Relaxed point defects in Ba2ZnCu2Te2O2 (Cmce)

Each is one defect in a periodic cell, named by the atoms that it adds and removes. Nearby atoms may have rearranged, and its site needn't be the most stable one. Unless it was free, the lattice is the bulk crystal's, which may come from another functional.

Zn in place of one Te atom (Ba16Cu16O16Te15Zn9, charge +2), relaxed in r2SCAN:
72
Lattice="10.1285 -3.0601 -6.1205 10.1285 3.0601 6.1205 0 -12.2406 0" pbc="T T T"
O 10.19 -14.015 -4.818
O 10.126 -7.855 -4.817
O 10.104 -10.93 -4.367
O 10.123 -4.815 -4.369
Te 13.618 -12.282 -3.07
Te 6.49 -12.228 -3.051
Ba 8.357 -9.178 -3.072
Ba 11.887 -9.18 -3.094
Zn 10.111 -6.181 -3.112
Te 6.617 -6.12 -3.096
Te 13.597 -6.084 -3.087
Zn 10.13 -12.164 -2.978
Ba 8.39 -3.057 -3.029
Ba 11.844 -3.066 -3.029
O 10.109 -7.455 -1.756
Cu 5.02 -7.571 -1.651
O 10.102 -1.298 -1.736
Cu 15.202 -10.766 -1.56
Cu 5.059 -10.635 -1.597
Cu 15.184 -7.568 -1.575
Cu 5.032 -4.648 -1.64
Cu 5.094 -1.608 -1.609
Cu 15.148 -4.657 -1.471
Cu 15.167 -1.469 -1.478
O 10.109 -10.519 -1.351
O 10.104 -4.343 -1.272
Zn 10.136 -9.174 -0.07
Te 13.682 -9.182 -0.063
Zn 4.131 -12.239 -0.002
Ba 1.74 -9.194 0.017
Te 6.476 -9.176 -0.013
Ba 18.504 -9.183 0.029
Te 3.53 -6.122 0
Ba 8.364 -6.122 -0.001
Ba 11.853 -6.12 -0.001
Te 16.733 -6.12 -0.001
Te 6.477 -3.067 0.009
Ba 18.505 -3.059 -0.031
Ba 1.741 -3.046 -0.018
Ba 8.345 -0.003 -0.001
Ba 11.872 -0.001 0
Te 16.762 -0.001 -0.002
Zn 20.198 0 -0.001
Zn 10.136 -3.067 0.066
Te 13.68 -3.06 0.062
O 10.104 -7.899 1.269
O 10.109 -1.724 1.348
Cu 15.167 -10.775 1.476
Cu 15.148 -7.582 1.472
Cu 5.095 -10.632 1.608
Cu 5.034 -7.596 1.637
Cu 5.021 -4.67 1.65
Cu 15.182 -4.675 1.574
Cu 5.058 -1.608 1.591
Cu 15.202 -1.475 1.56
O 10.102 -10.944 1.733
O 10.109 -4.787 1.754
Ba 8.389 -9.186 3.028
Ba 11.845 -9.177 3.027
Zn 10.13 -0.077 2.977
Te 6.491 -0.014 3.046
Te 13.596 -6.158 3.087
Te 6.617 -6.122 3.094
Zn 10.111 -6.06 3.111
Ba 8.357 -3.063 3.067
Ba 11.887 -3.061 3.092
Te 13.618 0.042 3.069
O 10.123 -7.427 4.368
O 10.104 -1.311 4.364
O 10.125 -4.387 4.814
O 10.193 1.774 4.817
Zn 10.125 -3.062 6.12

Zn in place of one Te atom (Ba16Cu16O16Te15Zn9, charge -2), loosely relaxed in r2SCAN:
72
Lattice="10.1285 -3.0601 -6.1205 10.1285 3.0601 6.1205 0 -12.2406 0" pbc="T T T"
O 10.106 -7.893 -4.802
O 10.085 -13.93 -4.736
O 10.146 -4.826 -4.396
O 10.1 -10.937 -4.341
Zn 10.183 -12.467 -3.248
Ba 8.384 -3.076 -3.188
Ba 11.995 -3.112 -3.162
Te 13.631 -12.226 -3.081
Te 6.614 -6.168 -3.074
Ba 8.388 -9.245 -2.993
Ba 11.823 -9.194 -3.043
Te 13.742 -6.161 -3.034
Zn 10.141 -6.061 -3.014
Te 6.415 -12.233 -2.934
O 10.144 -7.407 -1.749
O 10.14 -1.371 -1.742
Cu 15.152 -10.655 -1.593
Cu 5.091 -4.581 -1.614
Cu 15.163 -1.547 -1.573
Cu 5.116 -7.715 -1.457
Cu 15.233 -7.667 -1.411
Cu 15.222 -4.577 -1.427
O 10.194 -4.403 -1.413
Cu 4.809 -1.554 -1.252
Cu 4.791 -10.574 -1.162
O 10.117 -10.454 -1.219
Zn 10.123 -2.96 -0.225
Te 6.696 -3.128 -0.091
Zn 0.697 -12.231 -0.012
Zn 3.349 -12.234 -0.011
Ba 8.361 -12.237 0.002
Ba 11.84 -12.234 -0.009
Te 13.624 -9.186 -0.008
Ba 18.537 -9.236 0.018
Ba 1.807 -9.141 -0.047
Te 3.578 -6.116 -0.009
Ba 8.444 -6.123 0.007
Ba 11.883 -6.122 0.003
Te 16.808 -6.123 0.006
Zn 20.208 -6.119 -0.005
Ba 1.794 -3.094 0.04
Te 13.627 -3.047 -0.012
Ba 18.545 -3.011 -0.014
Te 16.601 -0.003 0.005
Te 6.706 -9.122 0.092
Zn 10.12 -9.272 0.215
O 10.118 -1.785 1.215
Cu 4.793 -1.634 1.165
Cu 4.826 -10.717 1.256
O 10.193 -7.84 1.414
Cu 15.226 -7.69 1.43
Cu 15.237 -4.549 1.398
Cu 15.161 -10.667 1.545
Cu 5.118 -4.549 1.469
Cu 5.097 -7.637 1.588
Cu 15.157 -1.613 1.601
O 10.142 -10.873 1.741
O 10.144 -4.837 1.754
Te 6.421 -0.016 2.946
Zn 10.142 -6.176 3.027
Te 13.747 -6.076 3.019
Ba 8.394 -3.007 3.003
Ba 11.819 -3.046 3.035
Ba 11.998 -9.124 3.139
Te 6.613 -6.079 3.089
Te 13.63 -0.01 3.058
Ba 8.388 -9.17 3.189
Zn 10.181 0.221 3.246
O 10.101 -1.31 4.339
O 10.15 -7.42 4.404
O 10.086 1.688 4.734
O 10.109 -4.357 4.803

Zn in place of one Te atom (Ba16Cu16O16Te15Zn9, charge -4), loosely relaxed in r2SCAN:
72
Lattice="10.1285 -3.0601 -6.1205 10.1285 3.0601 6.1205 0 -12.2406 0" pbc="T T T"
O 10.139 -7.902 -4.788
O 10.05 -13.922 -4.745
O 10.163 -10.923 -4.353
O 10.153 -4.825 -4.377
Zn 10.101 -12.469 -3.263
Ba 8.385 -3.09 -3.171
Te 13.693 -12.198 -3.054
Te 6.6 -6.157 -3.062
Ba 12.015 -3.093 -3.138
Te 6.655 -12.242 -3.047
Ba 8.402 -9.214 -3.006
Ba 11.849 -9.2 -2.998
Te 13.784 -6.195 -3.009
Zn 10.173 -6.037 -2.979
O 10.149 -7.407 -1.737
O 10.115 -1.362 -1.732
Cu 15.216 -1.567 -1.615
Cu 15.134 -10.601 -1.51
Cu 5.089 -4.605 -1.495
Cu 15.259 -4.538 -1.513
Cu 5.109 -7.658 -1.405
Cu 15.21 -7.745 -1.369
O 10.137 -4.442 -1.383
Cu 4.707 -10.955 -1.28
Cu 4.694 -1.263 -1.312
O 10.122 -10.45 -1.216
Zn 10.078 -2.962 -0.233
Te 6.639 -3.04 -0.057
Te 13.607 -3.049 -0.094
Zn 0.654 -12.236 -0.009
Zn 3.153 -12.239 -0.003
Ba 8.326 -12.239 -0.003
Ba 11.849 -12.236 -0.002
Ba 1.865 -9.185 -0.038
Ba 18.579 -9.206 -0.031
Zn 0.037 -6.122 -0.003
Te 3.504 -6.119 -0.003
Ba 8.389 -6.122 0.004
Ba 11.901 -6.122 0.003
Te 16.791 -6.122 0.001
Ba 1.858 -3.052 0.04
Ba 18.585 -3.04 0.029
Te 16.638 -0.002 0.001
Te 6.643 -9.202 0.056
Te 13.606 -9.19 0.092
Zn 10.075 -9.268 0.218
O 10.121 -1.79 1.212
Cu 4.705 -10.979 1.296
Cu 4.713 -1.288 1.264
O 10.137 -7.801 1.384
Cu 5.108 -4.584 1.411
Cu 15.209 -4.491 1.365
Cu 15.261 -7.709 1.519
Cu 5.092 -7.632 1.483
Cu 15.137 -1.648 1.518
Cu 15.218 -10.668 1.605
O 10.111 -10.879 1.73
O 10.15 -4.836 1.74
Zn 10.176 -6.201 2.986
Te 13.787 -6.042 3.006
Ba 8.402 -3.032 3.004
Ba 11.847 -3.042 2.993
Te 6.654 -0.003 3.05
Te 13.694 -0.041 3.046
Ba 12.016 -9.148 3.123
Te 6.598 -6.091 3.064
Ba 8.381 -9.149 3.168
Zn 10.099 0.224 3.259
O 10.162 -1.322 4.349
O 10.156 -7.421 4.381
O 10.049 1.68 4.741
O 10.139 -4.346 4.786

Zn in place of one Te atom (Ba16Cu16O16Te15Zn9, charge +1, atomic moments summing to 0.6 μB), loosely relaxed in r2SCAN:
72
Lattice="10.1285 -3.0601 -6.1205 10.1285 3.0601 6.1205 0 -12.2406 0" pbc="T T T"
O 10.205 -14.016 -4.819
O 10.157 -7.852 -4.805
O 10.162 -10.927 -4.377
O 10.147 -4.815 -4.363
Te 6.661 -12.242 -3.166
Ba 8.356 -9.161 -3.056
Ba 11.894 -9.192 -3.062
Zn 10.157 -6.22 -3.15
Te 6.569 -6.111 -3.065
Te 13.584 -6.115 -3.073
Zn 10.122 -12.152 -2.969
Te 13.686 -12.242 -3.009
Ba 8.383 -3.072 -2.992
Ba 11.846 -3.053 -3.044
Cu 4.931 -10.908 -1.808
O 10.099 -7.455 -1.759
Cu 4.97 -1.345 -1.789
O 10.098 -1.297 -1.725
Cu 5.004 -7.57 -1.582
Cu 15.182 -7.585 -1.569
Cu 15.181 -4.674 -1.555
Cu 5.029 -4.64 -1.535
Cu 15.226 -1.497 -1.457
Cu 15.214 -10.713 -1.432
O 10.098 -10.523 -1.358
O 10.064 -4.343 -1.248
Zn 10.124 -9.188 -0.069
Ba 1.81 -2.997 -0.055
Te 6.316 -9.327 -0.026
Ba 18.561 -9.173 -0.021
Te 13.679 -9.149 0.001
Zn 0.062 -6.123 0
Te 3.459 -6.119 0
Ba 8.33 -6.122 -0.002
Ba 11.816 -6.121 0
Te 16.735 -6.122 -0.003
Te 13.679 -3.092 0
Ba 18.56 -3.07 0.019
Te 6.315 -2.917 0.023
Zn 4.048 0.001 -0.001
Ba 8.322 -0.002 -0.001
Ba 11.865 -0.001 -0.001
Te 16.821 -0.001 -0.002
Zn 20.209 -0.001 -0.001
Ba 1.809 -9.247 0.054
Zn 10.124 -3.054 0.066
O 10.063 -7.9 1.245
O 10.099 -1.72 1.354
Cu 15.214 -1.526 1.432
Cu 15.226 -10.748 1.453
Cu 5.028 -7.603 1.531
Cu 15.182 -7.564 1.555
Cu 5.003 -4.669 1.585
Cu 15.185 -4.659 1.564
O 10.098 -10.945 1.722
Cu 4.97 -10.896 1.789
O 10.099 -4.787 1.757
Cu 4.93 -1.336 1.804
Ba 8.383 -9.17 2.991
Ba 11.847 -9.187 3.042
Zn 10.121 -0.087 2.968
Te 13.685 0.001 3.007
Te 6.569 -6.13 3.062
Te 13.585 -6.124 3.072
Zn 10.158 -6.021 3.149
Ba 8.356 -3.08 3.053
Ba 11.894 -3.048 3.061
Te 6.661 -0.002 3.161
O 10.147 -7.428 4.361
O 10.162 -1.313 4.373
O 10.158 -4.391 4.802
O 10.207 1.773 4.818

Zn in place of one Te atom (Ba16Cu16O16Te15Zn9, charge -1, atomic moments summing to 0.5 μB), loosely relaxed in r2SCAN:
72
Lattice="10.1285 -3.0601 -6.1205 10.1285 3.0601 6.1205 0 -12.2406 0" pbc="T T T"
O 10.129 -7.881 -4.815
O 10.067 -13.942 -4.731
O 10.147 -4.816 -4.388
O 10.119 -10.94 -4.337
Zn 10.14 -12.46 -3.229
Te 13.728 -6.052 -3.155
Te 13.655 -12.276 -3.092
Te 6.623 -6.168 -3.088
Ba 8.365 -3.093 -3.149
Ba 11.932 -3.076 -3.081
Te 6.533 -12.241 -3.031
Ba 8.417 -9.217 -2.986
Ba 11.835 -9.19 -3.048
Zn 10.138 -6.06 -3.015
O 10.144 -7.404 -1.744
O 10.137 -1.371 -1.725
Cu 15.165 -10.748 -1.598
Cu 5.049 -4.666 -1.648
Cu 5.092 -7.586 -1.528
Cu 15.229 -7.486 -1.538
Cu 15.225 -4.678 -1.455
Cu 15.163 -1.528 -1.511
O 10.131 -4.409 -1.373
Cu 4.915 -1.251 -1.266
Cu 4.973 -10.942 -1.239
O 10.125 -10.465 -1.23
Zn 10.125 -2.976 -0.18
Te 13.692 -9.127 -0.062
Te 6.538 -3.076 -0.066
Zn 0.614 -12.225 -0.016
Zn 3.198 -12.236 -0.008
Ba 18.549 -9.239 0.001
Ba 1.769 -9.146 -0.002
Te 3.531 -6.108 -0.012
Ba 8.388 -6.117 0.002
Ba 11.866 -6.111 -0.004
Te 16.838 -6.123 0.008
Zn 20.227 -6.117 -0.011
Ba 1.771 -3.081 -0.006
Te 13.69 -3.108 0.032
Ba 18.541 -3.003 0.007
Ba 8.382 -0.005 0.016
Ba 11.879 -0.002 0.002
Te 16.65 -0.002 0.011
Te 6.543 -9.173 0.074
Zn 10.122 -9.262 0.175
O 10.126 -1.781 1.231
Cu 4.964 -1.296 1.237
Cu 4.918 -10.994 1.266
O 10.131 -7.834 1.374
Cu 15.167 -10.65 1.495
Cu 15.232 -7.622 1.458
Cu 5.088 -4.67 1.546
Cu 15.229 -4.715 1.525
Cu 5.048 -7.552 1.622
Cu 15.166 -1.543 1.61
O 10.134 -10.874 1.725
O 10.143 -4.842 1.752
Zn 10.136 -6.183 3.025
Ba 8.41 -3.016 2.982
Ba 11.846 -3.037 3.022
Te 6.524 -0.002 3.047
Ba 11.934 -9.175 3.063
Te 13.742 -6.189 3.14
Te 6.614 -6.085 3.105
Te 13.66 0.039 3.064
Ba 8.362 -9.166 3.158
Zn 10.136 0.215 3.227
O 10.12 -1.305 4.337
O 10.15 -7.438 4.394
O 10.068 1.695 4.732
O 10.13 -4.361 4.799

Zn in place of one Te atom (Ba16Cu16O16Te15Zn9, charge -3, atomic moments summing to 0.6 μB), loosely relaxed in r2SCAN:
72
Lattice="10.1285 -3.0601 -6.1205 10.1285 3.0601 6.1205 0 -12.2406 0" pbc="T T T"
O 10.122 -7.895 -4.802
O 10.054 -13.922 -4.738
O 10.144 -4.815 -4.392
O 10.13 -10.926 -4.34
Zn 10.135 -12.464 -3.249
Ba 8.378 -3.081 -3.175
Ba 12.015 -3.086 -3.162
Te 13.684 -12.2 -3.057
Te 6.599 -6.154 -3.065
Te 6.55 -12.247 -3.021
Ba 8.402 -9.214 -3
Ba 11.838 -9.188 -3.019
Te 13.76 -6.171 -3.045
Zn 10.173 -6.023 -2.984
O 10.15 -7.398 -1.744
O 10.13 -1.367 -1.734
Cu 15.178 -1.565 -1.563
Cu 15.146 -10.615 -1.52
Cu 5.09 -4.618 -1.511
Cu 15.234 -4.57 -1.473
Cu 15.216 -7.696 -1.416
Cu 5.108 -7.644 -1.417
O 10.156 -4.425 -1.399
Cu 4.775 -1.315 -1.275
Cu 4.813 -10.886 -1.21
O 10.124 -10.451 -1.22
Zn 10.105 -2.967 -0.224
Te 6.648 -3.074 -0.065
Zn 0.647 -12.234 -0.009
Zn 3.183 -12.238 -0.006
Ba 1.832 -9.175 -0.029
Te 13.614 -9.175 0.042
Ba 18.568 -9.215 -0.015
Te 3.513 -6.115 -0.002
Ba 8.403 -6.12 0.001
Ba 11.895 -6.117 0.001
Te 16.797 -6.122 0
Ba 1.829 -3.06 0.028
Te 13.615 -3.064 -0.048
Ba 18.568 -3.029 0.016
Ba 8.36 -0.002 0.002
Ba 11.859 0.001 -0.001
Te 16.627 -0.002 0.002
Te 6.65 -9.169 0.065
Zn 10.096 -9.27 0.215
O 10.126 -1.791 1.216
Cu 4.807 -1.353 1.203
Cu 4.777 -10.927 1.269
O 10.155 -7.818 1.398
Cu 5.108 -4.598 1.423
Cu 15.218 -4.537 1.409
Cu 15.235 -7.68 1.473
Cu 5.087 -7.617 1.498
Cu 15.147 -1.635 1.525
Cu 15.177 -10.667 1.557
O 10.129 -10.876 1.731
O 10.15 -4.847 1.747
Zn 10.173 -6.219 2.99
Te 13.766 -6.069 3.04
Ba 8.401 -3.026 2.994
Ba 11.838 -3.05 3.01
Te 6.547 0.003 3.022
Te 13.684 -0.038 3.05
Te 6.594 -6.094 3.067
Ba 8.377 -9.165 3.172
Ba 12.015 -9.156 3.152
Zn 10.135 0.221 3.245
O 10.13 -1.317 4.337
O 10.145 -7.432 4.394
O 10.054 1.679 4.736
O 10.122 -4.352 4.794
Zn 10.127 -3.062 6.115

Zn in place of one Cu atom (Ba16Cu15O16Te16Zn9, charge +1), relaxed in r2SCAN:
72
Lattice="10.1285 -3.0601 -6.1205 10.1285 3.0601 6.1205 0 -12.2406 0" pbc="T T T"
O 10.129 -13.987 -4.809
O 10.124 -7.869 -4.811
O 10.134 -10.931 -4.377
O 10.122 -4.812 -4.367
Zn 10.111 -12.252 -3.075
Te 6.612 -12.244 -3.067
Ba 8.377 -9.185 -3.072
Ba 11.877 -9.182 -3.068
Te 6.597 -6.129 -3.057
Zn 10.124 -6.127 -3.056
Te 13.647 -6.13 -3.061
Ba 8.361 -3.067 -3.056
Te 13.681 -12.237 -3.048
Ba 11.852 -3.074 -3.045
O 10.137 -1.311 -1.753
O 10.127 -7.445 -1.747
Cu 5.068 -10.69 -1.637
Cu 5.021 -7.622 -1.568
Cu 15.231 -10.687 -1.527
Cu 15.204 -7.632 -1.53
Cu 5.078 -4.595 -1.53
Cu 15.149 -4.613 -1.497
Cu 5.103 -1.542 -1.531
Cu 15.199 -1.529 -1.424
O 10.127 -10.496 -1.312
O 10.129 -4.376 -1.309
Te 16.742 -12.234 0.009
Ba 1.725 -9.168 -0.015
Te 6.567 -9.164 -0.013
Zn 10.157 -9.176 -0.013
Te 13.671 -9.189 -0.015
Ba 18.488 -9.173 -0.005
Te 3.52 -6.112 -0.005
Ba 8.385 -6.122 -0.001
Ba 11.891 -6.126 -0.006
Te 16.723 -6.11 -0.003
Ba 1.747 -3.063 0.006
Te 6.623 -3.077 -0.008
Zn 10.133 -3.079 0.02
Te 13.643 -3.064 0.014
Ba 18.503 -3.056 0.01
Te 3.551 -0.006 -0.014
Ba 8.406 -0.011 -0.01
Ba 11.89 -0.003 0.008
Zn 20.234 0.002 0.004
O 10.131 -7.876 1.307
O 10.134 -1.745 1.312
Zn 5.066 -10.715 1.527
Cu 15.202 -10.709 1.528
Cu 15.188 -7.655 1.53
Cu 5.063 -7.554 1.549
Cu 5.06 -4.591 1.522
Cu 15.199 -4.592 1.531
Cu 5.065 -1.648 1.505
Cu 15.189 -1.536 1.53
O 10.129 -4.8 1.739
O 10.136 -10.932 1.753
Ba 11.893 -9.177 3.047
Te 13.639 -6.115 3.041
Ba 8.404 -9.169 3.066
Te 6.616 -6.101 3.061
Zn 10.131 -6.111 3.053
Ba 8.383 -3.059 3.059
Ba 11.892 -3.052 3.062
Te 6.568 -0.017 3.071
Zn 10.16 0.002 3.066
Te 13.675 0.01 3.074
O 10.129 -7.427 4.364
O 10.12 -1.308 4.377
O 10.127 -4.37 4.803
O 10.142 1.755 4.811
Zn 10.122 -3.052 6.109
